Relaxed structures from a DFT study of gaseous AsMe2(SMe); name: (methanethiolato)dimethylarsine

They can include metastable forms and fragments. An ion may have rearranged or come apart. Learned potentials proposed many of the starting structures.

The neutral form of AsMe2(SMe) (1 As, 3 C, 9 H and 1 S atoms, singlet), relaxed in ωB97X-D3(BJ):
14
pbc="F F F"
As 0.713 0.329 0.099
C -0.21 0.73 1.777
H -1.248 1.039 1.59
H 0.328 1.538 2.298
H -0.208 -0.165 2.414
C 0.188 1.952 -0.852
H -0.9 2.102 -0.813
H 0.688 2.812 -0.381
H 0.509 1.881 -1.9
C 0.108 -2.556 -0.84
S -0.811 -0.998 -0.83
H 1.052 -2.456 -1.394
H -0.524 -3.299 -1.347
H 0.315 -2.908 0.18

The cation of AsMe2(SMe) (1 As, 3 C, 9 H and 1 S atoms, charge +1, doublet), relaxed in ωB97X-D3(BJ):
14
pbc="F F F"
As 0.499 0.723 -0.069
C -0.106 0.022 1.62
H -1.179 -0.207 1.539
H 0.063 0.8 2.377
H 0.468 -0.876 1.882
C -0.498 2.304 -0.507
H -1.571 2.085 -0.401
H -0.203 3.105 0.185
H -0.265 2.6 -1.539
C 0.601 -2.231 -0.94
S 0.108 -0.65 -1.663
H 1.657 -2.207 -0.642
H 0.477 -2.967 -1.747
H -0.05 -2.5 -0.098

The anion of AsMe2(SMe) (1 As, 3 C, 9 H and 1 S atoms, charge -1, doublet), relaxed in ωB97X-D3(BJ):
14
pbc="F F F"
As 1.056 0.5 0.555
C -0.124 1.503 -0.669
H -0.729 0.783 -1.243
H -0.798 2.151 -0.086
H 0.457 2.136 -1.36
C 2.095 -0.389 -0.864
H 2.798 -1.1 -0.403
H 1.411 -0.95 -1.52
H 2.668 0.341 -1.46
C -1.845 -0.941 1.486
S -0.693 -1.743 0.344
H -2.634 -1.641 1.812
H -1.32 -0.579 2.387
H -2.343 -0.071 1.021

The neutral form of AsMe(SMe) (1 As, 2 C, 6 H and 1 S atoms, doublet), relaxed in ωB97X-D3(BJ):
10
pbc="F F F"
As -0.403 -0.447 -1.002
C 1.285 -0.026 -1.906
H 1.475 1.047 -1.876
H 2.113 -0.552 -1.429
H 1.21 -0.347 -2.947
C -1.259 0.035 1.899
S 0.237 0.354 0.932
H -2.11 0.574 1.483
H -1.476 -1.032 1.934
H -1.072 0.394 2.912

The cation of AsMe(SMe) (1 As, 2 C, 6 H and 1 S atoms, charge +1, singlet), relaxed in ωB97X-D3(BJ):
10
pbc="F F F"
As 0.146 -0.927 -0.598
C 1.352 -0.113 -1.858
H 1.558 0.934 -1.648
H 2.276 -0.7 -1.847
H 0.904 -0.227 -2.851
C -1.344 0.145 1.863
S -0.198 0.74 0.594
H -2.24 0.762 1.801
H -1.592 -0.904 1.714
H -0.86 0.291 2.828

The anion of AsMe(SMe) (1 As, 2 C, 6 H and 1 S atoms, charge -1, singlet), relaxed in ωB97X-D3(BJ):
10
pbc="F F F"
As -0.256 -1.268 -1.209
C 1.102 0.162 -1.566
H 0.825 1.12 -1.115
H 2.09 -0.129 -1.202
H 1.157 0.303 -2.653
C -1.065 0.069 1.592
S -0.024 -1.307 1.018
H -0.699 1.018 1.192
H -2.094 -0.077 1.257
H -1.037 0.109 2.687
